Relaxed structures from a DFT study of these cases:
- MoO2Cl2 adsorbed on a full inhibitor layer of butanethiol (bound by BuSH → C4H9S* + ½ H2; 6.1 per nm²) on bare Co(0001)
- the reaction [C4H9S]* + MoO2Cl2 → Cl* + [C4H9S]MoO2Cl at a full inhibitor layer of butanethiol (bound by BuSH → C4H9S* + ½ H2; 6.1 per nm²) on bare Co(0001)
- the reaction MoO2Cl2 → MoOCl2* + O* at a full inhibitor layer of butanethiol (bound by BuSH → C4H9S* + ½ H2; 6.1 per nm²) on bare Co(0001)
- MoO2Cl2 adsorbed on a full inhibitor layer of butanethiol (bound by BuSH → C4H9S* + ½ H2; 6.1 per nm²), less one molecule per cell, on bare Co(0001)
- the reaction [C4H9S]* + MoO2Cl2 → Cl* + [C4H9S]MoO2Cl* at a full inhibitor layer of butanethiol (bound by BuSH → C4H9S* + ½ H2; 6.1 per nm²), less one molecule per cell, on bare Co(0001)

They can include metastable forms and reference structures, such as a clean host or a free molecule. Learned potentials proposed many of the starting structures, and made any amorphous part.

A slab (C36Cl2Co112H81MoO2S9, net moment 201.4 μB), relaxed in r2SCAN+rVV10 with the first 56 atoms held:
243
Lattice="13.0347 0 0 -6.5174 11.2884 0 0 0 30" pbc="T T F"
Co 3.724 0.537 6
Co 10.242 0.537 6
Co -0.466 1.344 6
Co 6.052 1.344 6
Co 1.862 2.15 6
Co 8.38 2.15 6
Co 4.19 2.957 6
Co 10.707 2.957 6
Co 0 3.763 6
Co 6.517 3.763 6
Co 2.328 4.569 6
Co 8.845 4.569 6
Co -1.862 5.375 6
Co 4.655 5.375 6
Co 0.465 6.182 6
Co 6.983 6.182 6
Co -3.724 6.988 6
Co 2.793 6.988 6
Co -1.397 7.794 6
Co 5.121 7.794 6
Co 0.931 8.601 6
Co 7.448 8.601 6
Co -3.259 9.407 6
Co 3.259 9.407 6
Co -0.931 10.213 6
Co 5.586 10.213 6
Co -5.121 11.02 6
Co 1.397 11.02 6
Co 5.121 0.269 8.001
Co 11.638 0.269 8.001
Co 0.931 1.075 8.001
Co 7.448 1.075 8.001
Co 3.259 1.881 8.001
Co 9.776 1.881 8.001
Co -0.931 2.688 8.001
Co 5.586 2.688 8.001
Co 1.397 3.494 8.001
Co 7.914 3.494 8.001
Co 3.724 4.3 8.001
Co 10.242 4.3 8.001
Co -0.465 5.107 8.001
Co 6.052 5.107 8.001
Co 1.862 5.913 8.001
Co 8.38 5.913 8.001
Co -2.328 6.719 8.001
Co 4.19 6.719 8.001
Co 0 7.526 8.001
Co 6.517 7.526 8.001
Co -4.19 8.332 8.001
Co 2.328 8.332 8.001
Co -1.862 9.138 8.001
Co 4.655 9.138 8.001
Co 0.466 9.945 8.001
Co 6.983 9.945 8.001
Co -3.724 10.751 8.001
Co 2.793 10.751 8.001
Co 3.729 0.54 10.025
Co 6.068 1.363 10.013
Co 8.4 2.159 10.045
Co 0.008 3.757 10.039
Co 6.539 3.784 10.007
Co -3.737 7.005 10.037
Co 2.789 6.995 10.042
Co 5.122 7.796 10.033
Co -3.255 9.401 10.048
Co -0.906 10.215 10.045
Co -5.11 11.028 10.037
Co 10.243 0.543 10.128
Co -0.473 1.331 10.095
Co 1.858 2.143 10.056
Co 4.18 2.983 10.07
Co 10.73 2.97 10.08
Co 2.342 4.565 10.08
Co 8.867 4.594 10.061
Co -1.871 5.373 10.065
Co 4.64 5.368 10.082
Co 0.454 6.199 10.078
Co 6.975 6.203 10.068
Co -1.389 7.789 10.061
Co 0.898 8.592 10.118
Co 7.444 8.606 10.062
Co 3.249 9.42 10.077
Co 5.592 10.224 10.088
Co 1.416 10.992 10.11
Co 5.144 0.291 11.909
Co 7.467 1.087 11.93
Co 5.615 2.73 11.929
Co 6.046 5.108 11.95
Co -2.417 6.721 11.943
Co 0.992 1.046 12.029
Co 3.284 1.856 11.966
Co -0.919 2.673 12.022
Co 1.387 3.466 12.002
Co 7.886 3.534 11.952
Co -0.475 5.052 11.967
Co 1.812 5.883 11.976
Co 8.367 5.963 12.009
Co 4.162 6.74 11.982
Co 2.318 8.346 11.979
Co -4.208 8.366 12.021
Co 4.648 9.075 11.985
Co -1.813 9.164 11.957
Co 7.049 9.965 11.992
Co -3.686 10.754 11.983
Co 11.653 0.254 12.122
Co 9.801 1.908 12.06
Co 10.197 4.28 12.111
Co 6.504 7.546 12.055
Co 2.847 10.73 12.138
Co 3.74 4.324 12.244
Co 0.452 9.947 12.197
Co -0.12 7.445 12.264
S 3.156 5.913 13.743
S -1.259 6.059 13.737
S 5.742 9.965 13.722
Cl 6.427 0.344 13.807
S 0.555 2.369 13.767
S 4.441 2.823 13.791
S -3.08 9.36 13.787
S 8.905 3.14 13.883
S 7.124 6.29 13.853
S 1.024 8.442 13.879
O 2.825 10.493 14.085
Mo 9.713 0.918 14.411
H 3.705 0.3 14.721
H 9.604 5.166 14.858
H 6.491 3.09 14.998
H 7.959 8.215 14.994
C -3.38 10.711 15.035
H -4.441 10.957 14.971
O 11.146 1.305 15.242
H 10.727 3.844 15.218
H 1.59 3.945 15.242
C 9.682 4.153 15.235
H 2.394 2.377 15.263
C 1.423 2.87 15.324
C 5.456 3.3 15.27
H 4.794 6.631 15.279
C 7.903 7.169 15.283
H 3.342 7.654 15.331
H 5.342 4.381 15.377
C -0.563 5.819 15.443
H 0.418 6.294 15.389
C 3.705 6.622 15.35
H 8.932 6.814 15.359
H 0.336 10.167 15.385
H 12.931 0 15.523
H -0.424 4.74 15.526
H -0.682 8.731 15.473
C 0.348 9.087 15.465
C 6.148 10.233 15.508
H 7.033 9.632 15.71
H 4.089 10.32 16.169
Cl 8.295 0.834 16.402
H 5.327 1.484 16.399
C -2.967 10.223 16.417
C 5.033 2.534 16.507
H -0.374 2.815 16.523
H 8.14 3.38 16.516
H 3.532 4.808 16.504
H 2.112 5.82 16.548
H -1.577 7.42 16.485
H 6.164 7.444 16.491
H -3.209 9.159 16.52
C 5.051 9.949 16.518
H -1.881 10.303 16.513
H 0.617 1.392 16.642
C 0.666 2.48 16.576
H 3.944 2.555 16.596
C 9.051 3.967 16.612
H -2.402 5.889 16.555
C 3.205 5.85 16.558
C -1.413 6.345 16.586
C 7.135 6.957 16.569
H 6.933 5.89 16.719
C 1.113 8.735 16.723
H 4.929 8.873 16.664
H 2.097 9.212 16.686
H 1.273 7.66 16.817
H 8.745 4.947 16.993
H 10.318 2.35 17.253
H 3.12 0.771 17.446
H -4.721 10.919 17.447
C -3.634 10.998 17.548
C 9.966 3.309 17.639
H 7.994 8.601 17.645
H 12.027 0.407 17.658
H 6.726 3.144 17.681
C 1.322 3.029 17.838
C 5.642 3.108 17.784
H -2.183 3.934 17.77
H 1.33 4.119 17.796
H 8.897 7.112 17.794
C 7.881 7.521 17.774
H 0.227 10.344 17.822
C 5.393 10.625 17.845
H 2.374 2.73 17.873
H 5.309 4.145 17.91
C -0.782 6.038 17.944
C 3.689 6.476 17.866
H 4.781 6.474 17.873
H 3.384 7.527 17.893
H -0.684 8.851 17.896
C 0.33 9.259 17.93
H -0.555 4.97 17.997
H 0.177 6.55 18.028
H 6.359 10.259 18.215
H 3.37 10.824 18.553
H 5.69 1.272 18.92
H 8.486 2.358 18.896
C 4.323 10.422 18.905
C -3.206 10.507 18.924
C 5.3 2.288 19.019
C 9.281 3.101 18.982
C 0.625 2.559 19.108
H -0.436 2.827 19.098
H 3.491 4.72 19.134
C 3.181 5.767 19.114
H -2.611 5.855 19.095
C -1.676 6.419 19.116
C 7.187 7.238 19.099
H -1.927 7.482 19.096
H 6.213 7.73 19.149
H 4.185 9.361 19.132
H -3.475 9.457 19.068
H -2.124 10.589 19.052
H 0.684 1.472 19.205
H 4.219 2.215 19.172
H 2.09 5.785 19.169
H 7.025 6.164 19.236
C 0.953 8.944 19.283
H 8.835 4.03 19.354
H 1.085 7.869 19.429
H 1.929 9.413 19.389
H 9.986 2.747 19.738
H -3.68 11.085 19.72
H 4.583 10.93 19.836
H 5.736 2.726 19.919
H 7.782 7.596 19.942
H 1.076 3.003 19.998
H 3.565 6.248 20.017
H -1.185 6.212 20.069
H 0.318 9.308 20.095

A slab (C32ClCo112H72S8, net moment 201.5 μB), relaxed in r2SCAN+rVV10 with the first 56 atoms held:
225
Lattice="13.0347 0 0 -6.5174 11.2884 0 0 0 30" pbc="T T F"
Co 3.724 0.537 6
Co 10.242 0.537 6
Co -0.466 1.344 6
Co 6.052 1.344 6
Co 1.862 2.15 6
Co 8.38 2.15 6
Co 4.19 2.957 6
Co 10.707 2.957 6
Co 0 3.763 6
Co 6.517 3.763 6
Co 2.328 4.569 6
Co 8.845 4.569 6
Co -1.862 5.375 6
Co 4.655 5.375 6
Co 0.465 6.182 6
Co 6.983 6.182 6
Co -3.724 6.988 6
Co 2.793 6.988 6
Co -1.397 7.794 6
Co 5.121 7.794 6
Co 0.931 8.601 6
Co 7.448 8.601 6
Co -3.259 9.407 6
Co 3.259 9.407 6
Co -0.931 10.213 6
Co 5.586 10.213 6
Co -5.121 11.02 6
Co 1.397 11.02 6
Co 5.121 0.269 8.001
Co 11.638 0.269 8.001
Co 0.931 1.075 8.001
Co 7.448 1.075 8.001
Co 3.259 1.881 8.001
Co 9.776 1.881 8.001
Co -0.931 2.688 8.001
Co 5.586 2.688 8.001
Co 1.397 3.494 8.001
Co 7.914 3.494 8.001
Co 3.724 4.3 8.001
Co 10.242 4.3 8.001
Co -0.465 5.107 8.001
Co 6.052 5.107 8.001
Co 1.862 5.913 8.001
Co 8.38 5.913 8.001
Co -2.328 6.719 8.001
Co 4.19 6.719 8.001
Co 0 7.526 8.001
Co 6.517 7.526 8.001
Co -4.19 8.332 8.001
Co 2.328 8.332 8.001
Co -1.862 9.138 8.001
Co 4.655 9.138 8.001
Co 0.466 9.945 8.001
Co 6.983 9.945 8.001
Co -3.724 10.751 8.001
Co 2.793 10.751 8.001
Co 3.748 0.537 10.04
Co 10.258 0.543 10.036
Co 8.387 2.151 10.021
Co 6.533 3.779 10.02
Co 8.868 4.597 10.042
Co -1.405 7.797 10.045
Co 5.127 7.798 10.03
Co 3.263 9.405 10.04
Co -0.463 1.354 10.086
Co 6.067 1.358 10.062
Co 1.865 2.154 10.052
Co 4.191 2.983 10.079
Co 10.731 2.983 10.055
Co 0.008 3.775 10.076
Co 2.354 4.568 10.113
Co -1.848 5.399 10.08
Co 4.653 5.367 10.088
Co 0.468 6.183 10.058
Co 6.995 6.199 10.074
Co -3.721 7.004 10.069
Co 2.784 6.993 10.061
Co 0.92 8.623 10.086
Co 7.447 8.613 10.06
Co -3.252 9.405 10.066
Co -0.904 10.215 10.107
Co 5.597 10.221 10.085
Co -5.113 11.033 10.054
Co 1.392 11.017 10.101
Co 9.789 1.906 11.932
Co 7.945 3.501 11.916
Co 2.826 10.77 11.943
Co 5.165 0.287 11.999
Co 11.605 0.288 12.048
Co 0.99 1.066 12.007
Co 7.49 1.114 12.016
Co 3.282 1.847 11.958
Co -0.955 2.676 12.046
Co 5.624 2.727 11.969
Co 1.373 3.462 12.02
Co 10.225 4.302 12.01
Co -0.448 5.094 12.049
Co 6.071 5.083 11.966
Co 1.812 5.896 12.024
Co 8.392 5.922 12.031
Co -2.37 6.732 12.027
Co 4.184 6.744 11.973
Co -0.042 7.528 11.985
Co 6.498 7.539 12.02
Co -4.234 8.346 12.019
Co 2.34 8.372 11.983
Co -1.844 9.147 12.002
Co 4.622 9.106 12
Co 7.014 9.978 12.004
Co -3.692 10.764 11.983
Co 3.737 4.329 12.25
Co 0.487 9.972 12.254
S 5.532 10.124 13.72
S 0.387 2.332 13.799
S 4.357 2.754 13.796
S 3.221 5.99 13.777
S 7.085 6.287 13.803
S -3.276 9.411 13.775
S -1.711 5.604 13.87
S 0.759 8.307 13.867
Cl 6.659 0.293 13.989
H 10.798 3.424 14.794
H 9.357 4.465 14.771
H 3.023 0.295 14.85
H 9.967 0.671 14.978
H 6.456 2.894 14.965
C 10.426 4.431 15.005
H 2.089 3.466 15.08
H 0.548 4.352 15.094
H 4.817 7.132 15.142
H -1.297 8.179 15.074
H 2.924 10.289 15.092
H -4.94 10.574 15.051
C -3.847 10.582 15.111
C 5.441 3.199 15.23
C 1.008 3.366 15.209
H 8.848 7.144 15.201
H 3.209 7.893 15.201
H 5.411 4.289 15.283
C 3.748 6.944 15.274
C 7.763 7.099 15.325
H 7.375 8.123 15.321
C -0.314 8.571 15.341
C 5.03 10.584 15.436
H -0.392 9.648 15.493
C 3.589 11.033 15.551
H 12.241 0.087 15.738
H 5.219 9.692 16.043
H 5.086 1.444 16.41
C -2.321 4.852 16.437
H 0.317 6.795 16.359
H 1.086 1.682 16.524
C 4.958 2.53 16.5
C 0.649 2.686 16.516
H 7.748 5.316 16.517
C -3.331 10.12 16.46
H -2.245 10.247 16.495
H 8.154 1.389 16.596
H -0.437 2.547 16.575
H 3.883 2.708 16.621
H -1.236 4.913 16.582
H 3.985 5.256 16.583
H -2.705 5.865 16.603
H 2.368 5.924 16.556
C 3.427 6.198 16.553
H 6.261 6.229 16.59
C 7.35 6.334 16.567
C 0.251 7.872 16.559
H -3.52 9.048 16.579
H 1.272 8.224 16.751
H 1.057 11.034 16.815
C 3.206 11.248 17.013
C 8.302 0.476 17.179
H 10.51 2.89 17.293
H 9.042 3.835 17.349
H 2.782 0.651 17.531
H 10.43 0.664 17.47
C 10.129 3.901 17.475
H 6.772 2.889 17.605
H -1.63 7.775 17.597
H 3.327 10.305 17.56
H -5.056 10.784 17.568
C -3.963 10.872 17.627
C 5.696 3.042 17.733
C 1.13 3.458 17.741
H 2.203 3.658 17.65
H 5.553 4.125 17.814
H 0.646 4.442 17.76
C 3.74 7.014 17.805
H 8.91 7.096 17.841
H 4.779 7.361 17.773
H 3.125 7.92 17.809
C -0.609 8.119 17.794
C 7.817 7.012 17.853
H 7.437 8.041 17.877
H -0.682 9.198 17.968
H 8.075 0.697 18.225
C 10.468 4.337 18.895
H 0.006 6.356 18.896
H 5.411 1.284 18.963
C 5.225 2.36 19.009
C 0.858 2.715 19.042
C -0.066 7.437 19.041
C -3.476 10.364 18.977
H 1.427 1.784 19.083
H -0.2 2.455 19.135
H -1.487 4.342 19.051
H 7.702 5.227 19.08
H 4.116 5.323 19.116
H -2.927 5.35 19.09
H 2.451 5.89 19.136
C 3.49 6.219 19.081
C 7.369 6.267 19.104
H -3.704 9.303 19.102
H -2.394 10.48 19.07
H 4.149 2.5 19.155
H 6.281 6.262 19.188
H 0.934 7.806 19.284
H 10.025 3.674 19.641
H -3.939 10.907 19.804
H 5.736 2.752 19.891
H 1.133 3.314 19.913
H -0.707 7.612 19.907
H 7.771 6.726 20.01
H 3.702 6.81 19.974

A molecule (C4ClH9MoO2S), relaxed in r2SCAN+rVV10:
18
C4ClH9MoO2S
C 0.997 0.38 1.745
C -0.494 0.666 1.625
C -0.88 1.391 0.339
C -0.484 0.672 -0.943
S -1.362 -0.945 -1.09
H 1.585 1.295 1.637
H 1.232 -0.05 2.72
H 1.34 -0.33 0.99
H -0.822 1.279 2.468
H -1.055 -0.27 1.692
H -1.957 1.582 0.326
H -0.387 2.37 0.308
H 0.592 0.495 -0.983
H -0.768 1.246 -1.825
Mo 0.303 -2.245 -1.974
O -0.162 -3.845 -1.735
O 1.725 -1.913 -1.125
Cl 0.597 -1.78 -4.174

A slab (C32Cl2Co112H72MoO2S8, net moment 200.7 μB), relaxed in r2SCAN+rVV10 with the first 56 atoms held:
229
Lattice="13.0347 0 0 -6.5174 11.2884 0 0 0 30" pbc="T T F"
Co 3.724 0.537 6
Co 10.242 0.537 6
Co -0.466 1.344 6
Co 6.052 1.344 6
Co 1.862 2.15 6
Co 8.38 2.15 6
Co 4.19 2.957 6
Co 10.707 2.957 6
Co 0 3.763 6
Co 6.517 3.763 6
Co 2.328 4.569 6
Co 8.845 4.569 6
Co -1.862 5.375 6
Co 4.655 5.375 6
Co 0.465 6.182 6
Co 6.983 6.182 6
Co -3.724 6.988 6
Co 2.793 6.988 6
Co -1.397 7.794 6
Co 5.121 7.794 6
Co 0.931 8.601 6
Co 7.448 8.601 6
Co -3.259 9.407 6
Co 3.259 9.407 6
Co -0.931 10.213 6
Co 5.586 10.213 6
Co -5.121 11.02 6
Co 1.397 11.02 6
Co 5.121 0.269 8.001
Co 11.638 0.269 8.001
Co 0.931 1.075 8.001
Co 7.448 1.075 8.001
Co 3.259 1.881 8.001
Co 9.776 1.881 8.001
Co -0.931 2.688 8.001
Co 5.586 2.688 8.001
Co 1.397 3.494 8.001
Co 7.914 3.494 8.001
Co 3.724 4.3 8.001
Co 10.242 4.3 8.001
Co -0.465 5.107 8.001
Co 6.052 5.107 8.001
Co 1.862 5.913 8.001
Co 8.38 5.913 8.001
Co -2.328 6.719 8.001
Co 4.19 6.719 8.001
Co 0 7.526 8.001
Co 6.517 7.526 8.001
Co -4.19 8.332 8.001
Co 2.328 8.332 8.001
Co -1.862 9.138 8.001
Co 4.655 9.138 8.001
Co 0.466 9.945 8.001
Co 6.983 9.945 8.001
Co -3.724 10.751 8.001
Co 2.793 10.751 8.001
Co 10.236 0.538 10.035
Co -0.446 1.362 10.033
Co 4.202 2.966 10.046
Co 0.02 3.78 10.046
Co -1.855 5.385 10.05
Co 5.125 7.773 10.013
Co 0.97 8.573 10.042
Co -0.967 10.223 10.011
Co 3.723 0.544 10.057
Co 6.064 1.338 10.058
Co 8.37 2.137 10.095
Co 1.884 2.158 10.071
Co 10.718 2.959 10.059
Co 6.534 3.774 10.053
Co 2.345 4.576 10.067
Co 8.853 4.572 10.058
Co 4.666 5.376 10.085
Co 0.478 6.19 10.067
Co 6.979 6.193 10.066
Co -3.721 7.001 10.052
Co 2.805 7.009 10.114
Co -1.385 7.82 10.092
Co 7.438 8.628 10.098
Co -3.259 9.404 10.069
Co 3.239 9.412 10.077
Co 5.612 10.204 10.064
Co -5.135 11.018 10.084
Co 1.398 11.026 10.087
Co 11.634 0.32 11.915
Co 4.638 9.06 11.936
Co 0.389 9.871 11.864
Co 5.163 0.286 12.013
Co 0.972 1.092 12.011
Co 3.289 1.906 11.992
Co 9.817 1.923 12.008
Co -0.913 2.714 11.988
Co 5.608 2.681 11.972
Co 1.382 3.473 12.036
Co 7.899 3.475 11.993
Co 3.748 4.294 12.037
Co 10.228 4.327 12.009
Co 6.089 5.049 12.046
Co -0.456 5.095 11.985
Co 1.858 5.883 12.011
Co 8.385 5.935 11.998
Co -2.364 6.724 11.999
Co 4.208 6.723 12.034
Co 6.522 7.562 12.004
Co -4.17 8.319 11.995
Co -3.71 10.764 11.981
Co 7.497 1.017 12.13
Co -0.024 7.49 12.059
Co 2.307 8.343 12.125
Co -1.837 9.186 12.082
Co 2.863 10.804 12.104
Co 6.998 9.987 12.269
S 5.172 10.301 13.648
S 9.4 3.245 13.746
S 3.317 5.623 13.747
S -0.966 6.283 13.74
O 8.548 0.229 13.785
S 4.812 1.646 13.771
S 0.496 2.325 13.815
S 6.937 6.278 13.802
S -4.398 9.719 13.784
Mo 1.232 9.89 14.083
O 2.332 8.527 14.154
Cl -1.139 9.499 14.48
H 8.891 5.434 14.939
H 6.858 1.595 15.049
H 8.777 7.202 15.038
H 11.151 2.365 15.099
H 6.072 3.181 15.135
H 1.755 3.927 15.105
C 8.218 6.269 15.143
H 3.014 0.124 15.203
C 5.905 2.103 15.208
H 2.413 2.294 15.244
C 1.494 2.884 15.278
C 10.343 3.062 15.318
H 5.069 5.581 15.333
H 0.65 7.139 15.311
C 4.021 5.288 15.421
H 0.41 5.389 15.437
C -0.102 6.35 15.374
C -4.29 10.672 15.365
C 4.863 10.792 15.384
H 3.804 11.058 15.441
H -5.251 11.187 15.447
H 11.981 0.407 15.524
H -2.248 4.045 15.505
H 3.968 4.207 15.57
H 9.05 1.615 16.24
H 4.603 8.831 16.206
H 6.27 9.39 16.188
H 3.276 7.114 16.286
H -1.563 7.505 16.441
H -3.003 9.349 16.447
C 5.238 9.708 16.37
H 5.132 0.602 16.518
C 5.252 1.691 16.509
C 9.471 2.601 16.466
H 6.938 5.223 16.513
H -1.818 5.767 16.525
C 3.311 6.046 16.524
C 7.544 6.137 16.496
C -1.047 6.544 16.538
Cl 1.169 10.276 16.508
H 0.345 1.665 16.626
H 4.249 2.132 16.576
C 0.725 2.692 16.571
H -0.157 3.343 16.575
H 8.621 3.282 16.588
H 2.268 5.722 16.586
H 6.847 6.972 16.643
H -4.713 8.984 16.641
C -3.99 9.804 16.57
H 9.237 5.256 17.479
H 7.068 1.667 17.629
H 11.12 1.851 17.616
C 8.545 6.088 17.645
H -3.876 6.995 17.637
H 3.118 0.233 17.714
C 6.078 2.116 17.716
H 6.219 3.205 17.694
H 2.436 2.302 17.81
C 10.283 2.54 17.759
C 1.571 2.971 17.809
H 1.974 3.986 17.754
H 5.002 6.254 17.834
C 5.091 10.211 17.805
H 10.734 3.523 17.947
H 0.317 5.571 17.878
C 3.999 5.817 17.869
C -0.283 6.488 17.859
H 0.425 7.322 17.893
C -4.016 10.629 17.854
H 5.621 11.166 17.902
H 4.149 4.741 18.026
H 4.035 10.422 18.003
H -5.037 10.985 18.038
H 6.704 9.042 18.647
H 9.022 1.125 18.81
H 5.124 8.271 18.77
C 5.643 9.229 18.827
H 2.968 7.451 18.859
H -2.451 9.584 18.913
C 5.445 1.699 19.036
C 9.469 2.109 18.97
H 7.272 5.009 19.031
C 7.871 5.924 19
C 3.214 6.4 19.037
H 5.337 0.613 19.082
C 0.788 2.797 19.102
H -0.06 3.486 19.146
H -1.859 5.649 19.093
C -1.19 6.514 19.081
H -1.812 7.41 19.094
C -3.5 9.855 19.059
H 0.39 1.782 19.187
H 4.452 2.141 19.16
H 8.659 2.814 19.171
H 2.271 5.868 19.182
H 7.201 6.76 19.213
H -4.064 8.931 19.215
H 8.605 5.87 19.807
H 5.538 9.605 19.846
H 6.056 2.009 19.886
H 10.095 2.055 19.864
H 1.416 2.984 19.976
H 3.78 6.337 19.969
H -0.608 6.498 20.005
H -3.568 10.446 19.974

A slab (C32Cl2Co112H72MoO2S8, net moment 200.7 μB), relaxed in r2SCAN+rVV10 with the first 56 atoms held:
229
Lattice="13.0347 0 0 -6.5174 11.2884 0 0 0 30" pbc="T T F"
Co 3.724 0.537 6
Co 10.242 0.537 6
Co -0.466 1.344 6
Co 6.052 1.344 6
Co 1.862 2.15 6
Co 8.38 2.15 6
Co 4.19 2.957 6
Co 10.707 2.957 6
Co 0 3.763 6
Co 6.517 3.763 6
Co 2.328 4.569 6
Co 8.845 4.569 6
Co -1.862 5.375 6
Co 4.655 5.375 6
Co 0.465 6.182 6
Co 6.983 6.182 6
Co -3.724 6.988 6
Co 2.793 6.988 6
Co -1.397 7.794 6
Co 5.121 7.794 6
Co 0.931 8.601 6
Co 7.448 8.601 6
Co -3.259 9.407 6
Co 3.259 9.407 6
Co -0.931 10.213 6
Co 5.586 10.213 6
Co -5.121 11.02 6
Co 1.397 11.02 6
Co 5.121 0.269 8.001
Co 11.638 0.269 8.001
Co 0.931 1.075 8.001
Co 7.448 1.075 8.001
Co 3.259 1.881 8.001
Co 9.776 1.881 8.001
Co -0.931 2.688 8.001
Co 5.586 2.688 8.001
Co 1.397 3.494 8.001
Co 7.914 3.494 8.001
Co 3.724 4.3 8.001
Co 10.242 4.3 8.001
Co -0.465 5.107 8.001
Co 6.052 5.107 8.001
Co 1.862 5.913 8.001
Co 8.38 5.913 8.001
Co -2.328 6.719 8.001
Co 4.19 6.719 8.001
Co 0 7.526 8.001
Co 6.517 7.526 8.001
Co -4.19 8.332 8.001
Co 2.328 8.332 8.001
Co -1.862 9.138 8.001
Co 4.655 9.138 8.001
Co 0.466 9.945 8.001
Co 6.983 9.945 8.001
Co -3.724 10.751 8.001
Co 2.793 10.751 8.001
Co 10.238 0.54 10.035
Co -0.444 1.363 10.032
Co 4.203 2.966 10.046
Co 0.022 3.781 10.046
Co -1.855 5.386 10.049
Co 5.125 7.774 10.013
Co 0.971 8.573 10.04
Co -0.967 10.224 10.009
Co 3.724 0.544 10.059
Co 6.066 1.338 10.061
Co 8.371 2.136 10.096
Co 1.886 2.159 10.071
Co 10.72 2.961 10.058
Co 6.534 3.774 10.054
Co 2.346 4.577 10.066
Co 8.853 4.572 10.059
Co 4.667 5.377 10.084
Co 0.479 6.189 10.067
Co 6.979 6.193 10.066
Co -3.721 7.001 10.053
Co 2.805 7.011 10.114
Co -1.384 7.82 10.091
Co 7.437 8.628 10.099
Co -3.259 9.404 10.07
Co 3.238 9.412 10.078
Co 5.612 10.205 10.063
Co -5.133 11.019 10.083
Co 1.396 11.027 10.085
Co 11.635 0.323 11.914
Co 4.64 9.06 11.936
Co 0.39 9.873 11.862
Co 5.166 0.287 12.018
Co 0.972 1.093 12.011
Co 3.287 1.906 11.992
Co 9.82 1.926 12.007
Co -0.912 2.717 11.988
Co 5.608 2.682 11.974
Co 1.383 3.475 12.037
Co 7.899 3.473 11.994
Co 3.748 4.296 12.036
Co 10.228 4.329 12.008
Co 6.09 5.048 12.046
Co -0.457 5.098 11.986
Co 1.859 5.883 12.011
Co 8.385 5.934 11.999
Co -2.363 6.726 11.999
Co 4.209 6.722 12.035
Co 6.523 7.561 12.005
Co -4.169 8.319 11.996
Co -3.711 10.765 11.982
Co 7.501 1.016 12.13
Co -0.022 7.493 12.058
Co 2.308 8.344 12.128
Co -1.836 9.188 12.081
Co 2.867 10.806 12.105
Co 6.997 9.988 12.267
S 5.168 10.306 13.645
S 9.399 3.247 13.746
S 3.319 5.619 13.749
S -0.961 6.289 13.74
O 8.543 0.234 13.781
S 4.806 1.651 13.773
S 0.498 2.326 13.814
S 6.933 6.278 13.803
S -4.4 9.719 13.783
Mo 1.229 9.893 14.081
O 2.331 8.531 14.157
Cl -1.143 9.507 14.482
H 8.899 5.441 14.926
H 6.853 1.584 15.049
H 8.77 7.206 15.039
H 11.149 2.361 15.096
H 6.075 3.173 15.143
H 1.761 3.914 15.117
C 8.22 6.268 15.139
H 3.013 0.114 15.212
C 5.902 2.095 15.211
H 2.409 2.277 15.25
C 1.494 2.872 15.284
C 10.34 3.055 15.32
H 5.073 5.559 15.332
H 0.667 7.126 15.307
C 4.025 5.266 15.418
H 0.413 5.377 15.43
C -0.09 6.343 15.372
C -4.294 10.663 15.37
C 4.857 10.78 15.385
H 3.799 11.046 15.444
H 11.976 0.393 15.534
H -2.254 4.037 15.515
H -5.254 11.179 15.453
H 3.971 4.184 15.553
H 9.044 1.6 16.225
H 4.596 8.812 16.185
H 6.263 9.369 16.175
H 3.289 7.083 16.312
H -1.534 7.509 16.45
H -3.011 9.329 16.445
C 5.232 9.686 16.361
H 5.126 0.591 16.515
C 5.248 1.68 16.511
C 9.466 2.583 16.462
H 6.953 5.199 16.505
H -1.813 5.775 16.52
C 3.318 6.01 16.532
C 7.551 6.119 16.493
C -1.032 6.542 16.539
Cl 1.164 10.28 16.507
H 0.332 1.652 16.62
H 4.247 2.122 16.578
C 0.719 2.677 16.573
H -0.158 3.333 16.578
H 8.618 3.264 16.591
H 2.275 5.691 16.59
H 6.848 6.947 16.649
H -4.723 8.97 16.636
C -3.997 9.788 16.57
H 9.255 5.245 17.463
H 7.066 1.653 17.627
H 11.118 1.821 17.6
C 8.557 6.07 17.638
H -3.872 6.981 17.635
H 3.116 0.208 17.723
C 6.075 2.1 17.719
H 6.214 3.188 17.703
H 2.423 2.266 17.815
C 10.278 2.505 17.754
C 1.563 2.942 17.815
H 1.973 3.955 17.767
H 5.012 6.187 17.844
C 5.084 10.172 17.8
H 0.319 5.539 17.872
C 4.007 5.757 17.873
C -0.268 6.465 17.858
H 0.453 7.288 17.899
C -4.022 10.607 17.858
H 5.613 11.127 17.91
H 10.725 3.487 17.958
H 4.149 4.678 18.014
H 4.028 10.38 18
H -5.041 10.966 18.041
H 6.699 8.997 18.63
H 5.121 8.219 18.737
H 9.02 1.069 18.779
C 5.636 9.178 18.81
H 2.988 7.382 18.892
H -2.463 9.552 18.915
C 5.445 1.672 19.036
C 9.466 2.05 18.958
H 7.3 4.967 19.02
C 7.888 5.889 18.994
H 5.341 0.585 19.076
C 0.774 2.767 19.105
H -1.858 5.642 19.085
C 3.227 6.328 19.052
C -1.173 6.495 19.081
H -1.78 7.402 19.102
C -3.511 9.826 19.06
H 0.367 1.755 19.182
H 4.45 2.109 19.164
H 8.655 2.751 19.173
H -0.068 3.463 19.15
H 2.281 5.8 19.191
H 7.21 6.716 19.215
H -4.078 8.903 19.211
H 10.093 1.98 19.85
H 8.626 5.838 19.798
H 5.527 9.538 19.834
H 6.055 1.979 19.888
H 1.401 2.943 19.982
H 3.795 6.247 19.981
H -0.592 6.461 20.005
H -3.579 10.414 19.978
